Relaxed structures from a DFT study of TiCl4 adsorbed on bare bixbyite In2O3(111)

They can include metastable forms and reference structures, such as a clean host or a free molecule. Learned potentials proposed many of the starting structures, and made any amorphous part.

A slab (Cl4In48O72Ti), relaxed in r2SCAN+rVV10 with the first 40 atoms held:
125
Lattice="14.3236 0 0 -7.1618 12.4046 0 0 0 29" pbc="T T F"
O -0.072 6.263 5
O 1.769 9.211 5
O -1.705 9.331 5
O 3.417 6.011 5.369
O -3.668 6.436 5.37
O 0.243 12.359 5.369
O 10.505 0.03 5.508
O 8.788 2.981 5.468
O 1.933 3.287 5.507
O 5.347 3.3 5.468
O 7.343 6.12 5.468
O 9.039 9.083 5.508
In -0.003 8.268 5.784
In 6.966 1.944 5.857
In 9.152 5.06 5.857
In 5.36 5.396 5.857
In -1.804 5.543 5.966
In 3.259 8.071 5.965
In -1.462 11.191 5.966
In 10.611 2.016 6.104
In 3.6 2.203 6.105
In 1.517 5.307 6.093
In 7.268 8.181 6.105
In -3.327 8.433 6.094
In 1.802 11.065 6.093
In 0.326 2.225 6.333
In -5.4 11.005 6.333
In 5.066 11.575 6.333
O 1.904 0.682 6.372
O 12.775 1.308 6.37
O 6.798 10.41 6.373
O 5.116 0.781 6.595
O 11.085 4.04 6.595
O 5.277 7.579 6.595
O -0.346 4.232 6.854
O 3.665 9.989 6.854
O -3.326 10.585 6.854
O 1.596 7.308 7.069
O -1.633 7.364 7.07
O 0.03 10.133 7.069
O 7.209 2.222 7.94
O 5.467 5.048 7.945
O 8.814 5.18 7.946
O 10.534 1.818 8.233
O 3.475 2.386 8.223
O 7.496 8.217 8.235
O 1.975 11.644 8.333
O 1.922 4.863 8.372
O -3.913 8.297 8.364
O 0.285 1.964 8.482
O -5.609 11.137 8.486
O 5.277 11.681 8.474
In 5.609 7.114 8.735
In 2.062 0.832 8.783
In 5.36 1.283 8.765
In 10.538 3.989 8.758
In 6.845 10.227 8.806
In 12.564 1.328 8.897
In -0.003 4.126 8.983
In 7.165 4.153 8.966
In -3.572 10.331 8.971
In 3.55 10.342 8.978
In 8.688 1.162 9.114
In 1.741 6.924 9.13
In -2.041 7.445 9.119
In 0.309 10.463 9.134
In 3.796 4.28 9.167
In 8.982 6.979 9.186
O -0.314 6.266 9.483
O 1.901 9.001 9.525
O 5.193 9.034 9.528
O -1.582 9.531 9.467
O -1.929 3.346 9.632
O -3.261 12.374 9.562
O 6.817 0.067 9.714
O 10.871 5.877 9.711
O 3.812 6.439 9.677
O 5.51 3.123 9.968
O 8.865 3.283 9.955
O 7.103 6.091 9.98
O 1.684 0.967 10.835
O 7.031 10.604 10.93
O 12.677 0.823 11.009
O 9.043 0.777 11.148
O 0.34 4.034 11.11
O -3.842 10.112 11.099
O 3.56 10.695 11.107
O 3.249 4.213 11.327
O 9.22 7.508 11.333
O 0.362 10.285 11.467
In -0.318 6.06 11.626
O 1.558 6.95 11.559
O -1.899 7.604 11.569
In -1.743 9.686 11.607
In 2.078 9.106 11.724
In 5.35 9.494 11.714
In 10.734 6.084 11.843
In 3.717 6.208 11.81
In -3.774 12.265 11.833
In 7.166 0.06 11.906
In -1.533 2.977 11.881
In 0.119 0.085 12.006
In 10.869 0.224 12.032
In 1.825 2.766 11.991
In 8.63 9.5 11.969
In 8.945 2.904 12.052
In 5.199 3.192 12.076
In 7.365 6.32 12.082
O 3.886 8.172 12.297
O 6.996 2.154 12.441
O -1.846 11.605 12.422
O 10.895 2.31 12.519
O -1.923 5.004 12.451
O 8.987 4.995 12.472
O 5.554 5.27 12.452
O 6.941 8.331 12.526
O 3.67 1.845 12.586
O 0.075 1.992 12.927
O -5.476 11.388 12.895
O 4.857 11.144 13.373
Cl 1.968 12.341 14
Cl 2.002 9.218 14.408
Ti 3.946 10.588 14.766
Cl 5.179 8.897 15.457
Cl 4.202 11.987 16.44

A slab (Cl4In48O72Ti), relaxed in r2SCAN+rVV10 with the first 40 atoms held:
125
Lattice="14.3236 0 0 -7.1618 12.4046 0 0 0 29" pbc="T T F"
O -0.072 6.263 5
O 1.769 9.211 5
O -1.705 9.331 5
O 3.417 6.011 5.369
O -3.668 6.436 5.37
O 0.243 12.359 5.369
O 10.505 0.03 5.508
O 8.788 2.981 5.468
O 1.933 3.287 5.507
O 5.347 3.3 5.468
O 7.343 6.12 5.468
O 9.039 9.083 5.508
In -0.003 8.268 5.784
In 6.966 1.944 5.857
In 9.152 5.06 5.857
In 5.36 5.396 5.857
In -1.804 5.543 5.966
In 3.259 8.071 5.965
In -1.462 11.191 5.966
In 10.611 2.016 6.104
In 3.6 2.203 6.105
In 1.517 5.307 6.093
In 7.268 8.181 6.105
In -3.327 8.433 6.094
In 1.802 11.065 6.093
In 0.326 2.225 6.333
In -5.4 11.005 6.333
In 5.066 11.575 6.333
O 1.904 0.682 6.372
O 12.775 1.308 6.37
O 6.798 10.41 6.373
O 5.116 0.781 6.595
O 11.085 4.04 6.595
O 5.277 7.579 6.595
O -0.346 4.232 6.854
O 3.665 9.989 6.854
O -3.326 10.585 6.854
O 1.596 7.308 7.069
O -1.633 7.364 7.07
O 0.03 10.133 7.069
O 7.243 2.204 7.936
O 5.439 5.064 7.962
O 8.806 5.142 7.954
O 10.532 1.809 8.234
O 3.465 2.371 8.216
O 7.476 8.209 8.236
O 1.931 4.88 8.351
O -3.922 8.285 8.354
O 1.988 11.619 8.396
O 0.311 2.008 8.48
O -5.611 11.149 8.465
O 5.266 11.666 8.479
In 5.345 1.283 8.738
In 12.59 1.361 8.842
In 10.537 3.982 8.756
In 5.6 7.118 8.765
In 6.847 10.217 8.823
In 2.037 0.833 8.853
In 7.173 4.118 8.969
In 0.007 4.172 9.028
In -3.605 10.333 8.964
In 3.574 10.307 8.981
In 3.799 4.252 9.135
In 1.758 6.915 9.089
In -2.028 7.432 9.141
In 0.258 10.471 9.107
In 8.726 1.138 9.188
In 8.974 6.976 9.173
O -1.623 9.534 9.441
O 1.871 8.976 9.497
O -1.918 3.407 9.588
O -0.232 6.341 9.617
O 5.175 9.01 9.614
O -3.264 12.378 9.579
O 6.829 0.108 9.68
O 10.842 5.881 9.697
O 3.78 6.478 9.775
O 5.548 3.084 9.955
O 8.881 3.198 9.992
O 7.109 6.066 9.959
O 1.619 0.928 10.903
O 12.687 0.946 10.89
O 7.122 10.553 10.87
O -3.887 10.095 11.079
O 0.355 4.115 11.165
O 3.254 4.097 11.183
O 3.529 10.538 11.178
O 9.065 0.617 11.337
O 0.237 10.336 11.345
O 9.168 7.485 11.362
O -1.956 7.591 11.522
In 1.955 9.222 11.616
In -1.831 9.667 11.595
In 7.029 0.07 11.817
In -0.316 6.109 11.829
In 10.704 6.066 11.832
In -1.54 2.978 11.87
In 3.726 6.039 11.852
O 1.617 7.111 11.919
In 5.389 9.633 11.859
In -3.866 12.245 11.87
In 11.046 0.178 12.034
In 1.789 2.761 12.043
In 8.6 9.477 11.977
In 8.965 2.851 12.095
In 5.173 3.122 12.055
In 7.358 6.289 12.059
In -0.006 0.021 12.164
O -1.992 4.968 12.419
O 5.587 5.194 12.392
O -1.916 11.586 12.433
O 6.994 2.106 12.459
O 8.965 4.95 12.456
O 6.839 8.286 12.523
O 3.646 1.822 12.618
O 10.889 2.235 12.604
O 0.036 2.009 12.947
O 3.736 7.939 12.971
O -5.493 11.327 12.951
O 5.393 11.455 12.959
Cl 2.67 5.098 14.08
Ti 2.351 7.508 14.053
Cl 1.722 9.858 14.075
Cl -0.027 7.03 14.322
Cl 3.069 7.627 16.126

A slab (Cl4In48O72Ti), relaxed in r2SCAN+rVV10 with the first 40 atoms held:
125
Lattice="14.3236 0 0 -7.1618 12.4046 0 0 0 29" pbc="T T F"
O -0.072 6.263 5
O 1.769 9.211 5
O -1.705 9.331 5
O 3.417 6.011 5.369
O -3.668 6.436 5.37
O 0.243 12.359 5.369
O 10.505 0.03 5.508
O 8.788 2.981 5.468
O 1.933 3.287 5.507
O 5.347 3.3 5.468
O 7.343 6.12 5.468
O 9.039 9.083 5.508
In -0.003 8.268 5.784
In 6.966 1.944 5.857
In 9.152 5.06 5.857
In 5.36 5.396 5.857
In -1.804 5.543 5.966
In 3.259 8.071 5.965
In -1.462 11.191 5.966
In 10.611 2.016 6.104
In 3.6 2.203 6.105
In 1.517 5.307 6.093
In 7.268 8.181 6.105
In -3.327 8.433 6.094
In 1.802 11.065 6.093
In 0.326 2.225 6.333
In -5.4 11.005 6.333
In 5.066 11.575 6.333
O 1.904 0.682 6.372
O 12.775 1.308 6.37
O 6.798 10.41 6.373
O 5.116 0.781 6.595
O 11.085 4.04 6.595
O 5.277 7.579 6.595
O -0.346 4.232 6.854
O 3.665 9.989 6.854
O -3.326 10.585 6.854
O 1.596 7.308 7.069
O -1.633 7.364 7.07
O 0.03 10.133 7.069
O 7.205 2.218 7.947
O 8.805 5.175 7.946
O 5.45 5.049 7.953
O 10.525 1.818 8.231
O 3.476 2.386 8.229
O 7.487 8.209 8.234
O 1.981 11.64 8.349
O 1.924 4.867 8.38
O -3.923 8.29 8.356
O 0.282 1.97 8.479
O -5.606 11.138 8.476
O 5.285 11.678 8.473
In 5.6 7.109 8.738
In 2.055 0.833 8.792
In 5.36 1.279 8.774
In 10.532 3.99 8.755
In 6.85 10.217 8.802
In 12.559 1.336 8.894
In -0.006 4.125 8.985
In 7.157 4.15 8.969
In -3.58 10.328 8.964
In 3.573 10.354 8.976
In 8.689 1.16 9.13
In 1.741 6.926 9.128
In -2.05 7.438 9.115
In 0.304 10.458 9.128
In 3.788 4.278 9.191
In 8.972 6.977 9.186
O -1.589 9.521 9.449
O -0.31 6.273 9.485
O 1.933 9.007 9.508
O 5.185 9.02 9.545
O -1.939 3.362 9.627
O -3.263 12.371 9.565
O 6.825 0.062 9.729
O 10.856 5.879 9.712
O 3.805 6.449 9.712
O 5.507 3.125 9.981
O 8.862 3.283 9.961
O 7.096 6.088 9.985
O 1.656 0.95 10.838
O 7.06 10.561 10.897
O 12.648 0.857 10.984
O 0.332 4.03 11.112
O -3.842 10.089 11.081
O 3.625 10.695 11.137
O 9.058 0.78 11.166
O 9.197 7.5 11.343
O 3.234 4.223 11.352
O 0.344 10.222 11.429
In -0.329 6.047 11.623
O 1.54 6.978 11.59
O -1.915 7.585 11.569
In -1.764 9.668 11.589
In 2.097 9.149 11.675
In 5.359 9.483 11.73
In 10.723 6.076 11.843
In 3.686 6.234 11.841
In -3.779 12.257 11.823
In 7.188 0.03 11.934
In -1.55 2.953 11.891
In 0.069 0.046 12.027
In 1.809 2.744 11.99
In 8.629 9.494 11.97
In 10.878 0.207 12.076
In 8.942 2.896 12.055
In 5.194 3.193 12.087
In 7.355 6.317 12.088
O -1.939 4.984 12.446
O 3.82 8.22 12.414
O -1.841 11.585 12.408
O 6.995 2.143 12.458
O 8.977 4.988 12.477
O 5.531 5.288 12.464
O 3.667 1.838 12.574
O 10.874 2.275 12.598
O 6.922 8.326 12.571
O 0.064 1.978 12.931
O -5.455 11.379 12.87
O 5.458 11.398 13.204
Cl 1.904 11.663 13.764
Ti 5.43 11.267 14.98
Cl 4.247 9.505 15.537
Cl 7.466 10.991 15.719
Cl 11.774 0.741 15.756

A slab (Cl4In48O72Ti), relaxed in r2SCAN+rVV10 with the first 40 atoms held:
125
Lattice="14.3236 0 0 -7.1618 12.4046 0 0 0 29" pbc="T T F"
O -0.072 6.263 5
O 1.769 9.211 5
O -1.705 9.331 5
O 3.417 6.011 5.369
O -3.668 6.436 5.37
O 0.243 12.359 5.369
O 10.505 0.03 5.508
O 8.788 2.981 5.468
O 1.933 3.287 5.507
O 5.347 3.3 5.468
O 7.343 6.12 5.468
O 9.039 9.083 5.508
In -0.003 8.268 5.784
In 6.966 1.944 5.857
In 9.152 5.06 5.857
In 5.36 5.396 5.857
In -1.804 5.543 5.966
In 3.259 8.071 5.965
In -1.462 11.191 5.966
In 10.611 2.016 6.104
In 3.6 2.203 6.105
In 1.517 5.307 6.093
In 7.268 8.181 6.105
In -3.327 8.433 6.094
In 1.802 11.065 6.093
In 0.326 2.225 6.333
In -5.4 11.005 6.333
In 5.066 11.575 6.333
O 1.904 0.682 6.372
O 12.775 1.308 6.37
O 6.798 10.41 6.373
O 5.116 0.781 6.595
O 11.085 4.04 6.595
O 5.277 7.579 6.595
O -0.346 4.232 6.854
O 3.665 9.989 6.854
O -3.326 10.585 6.854
O 1.596 7.308 7.069
O -1.633 7.364 7.07
O 0.03 10.133 7.069
O 5.44 5.045 7.946
O 7.224 2.19 7.951
O 8.816 5.151 7.957
O 10.53 1.82 8.238
O 3.474 2.375 8.223
O 7.462 8.19 8.234
O 1.924 4.863 8.345
O -3.921 8.306 8.364
O 1.986 11.647 8.375
O 0.309 1.984 8.47
O -5.596 11.139 8.481
O 5.309 11.652 8.492
In 2.05 0.827 8.829
In 5.359 1.291 8.756
In 12.581 1.356 8.832
In 10.54 4.024 8.792
In 5.575 7.107 8.764
In 6.892 10.189 8.876
In 0.005 4.127 8.976
In 7.163 4.117 8.951
In -3.558 10.343 8.969
In 3.574 10.337 8.962
In 3.789 4.269 9.145
In 1.707 6.917 9.095
In -2.064 7.444 9.133
In 0.306 10.463 9.121
In 8.731 1.151 9.193
In 8.956 6.982 9.181
O -0.319 6.257 9.456
O 1.888 9.003 9.488
O -1.556 9.553 9.481
O -1.929 3.401 9.591
O 5.174 9.031 9.598
O -3.245 12.391 9.574
O 6.849 0.077 9.721
O 3.755 6.453 9.712
O 10.8 5.925 9.8
O 5.524 3.117 9.984
O 8.871 3.208 9.982
O 7.063 6.025 9.953
O 1.628 0.879 10.881
O 12.737 0.935 10.876
O 7.228 10.318 10.986
O 0.351 4.049 11.111
O -3.78 10.118 11.075
O 3.475 10.651 11.123
O 3.215 4.117 11.244
O 8.954 7.527 11.288
O 9.062 0.687 11.363
O 1.49 7.018 11.533
O -1.875 7.605 11.462
In -0.373 6.037 11.598
In 2.09 9.091 11.628
In -1.743 9.675 11.647
O 0.376 10.271 11.603
In 3.449 6.114 11.813
In 5.343 9.659 11.757
In 7.067 0.113 11.852
In -1.529 2.986 11.868
In -3.8 12.266 11.851
In 11.072 0.206 11.995
In 1.784 2.7 12.004
In 7.401 6.173 12.033
In 10.703 6.26 12.001
In 8.995 2.877 12.085
In 5.152 3.229 12.085
In 8.859 9.461 12.149
In -7.134 12.384 12.171
O 6.985 2.196 12.449
O -1.971 5.008 12.427
O 9.033 4.955 12.444
O 5.455 5.406 12.415
O -1.856 11.617 12.439
O 3.922 8.148 12.47
O 3.668 1.843 12.596
O 10.922 2.244 12.594
O 6.506 8.041 12.828
O 0.049 1.988 12.941
O 5.412 11.444 12.908
O -5.424 11.38 12.967
Ti 5.233 7.341 13.923
Cl -3.975 8.123 13.857
Cl 3.204 5.918 14.36
Cl 6.698 6.07 15.098
Cl 4.837 8.941 15.376
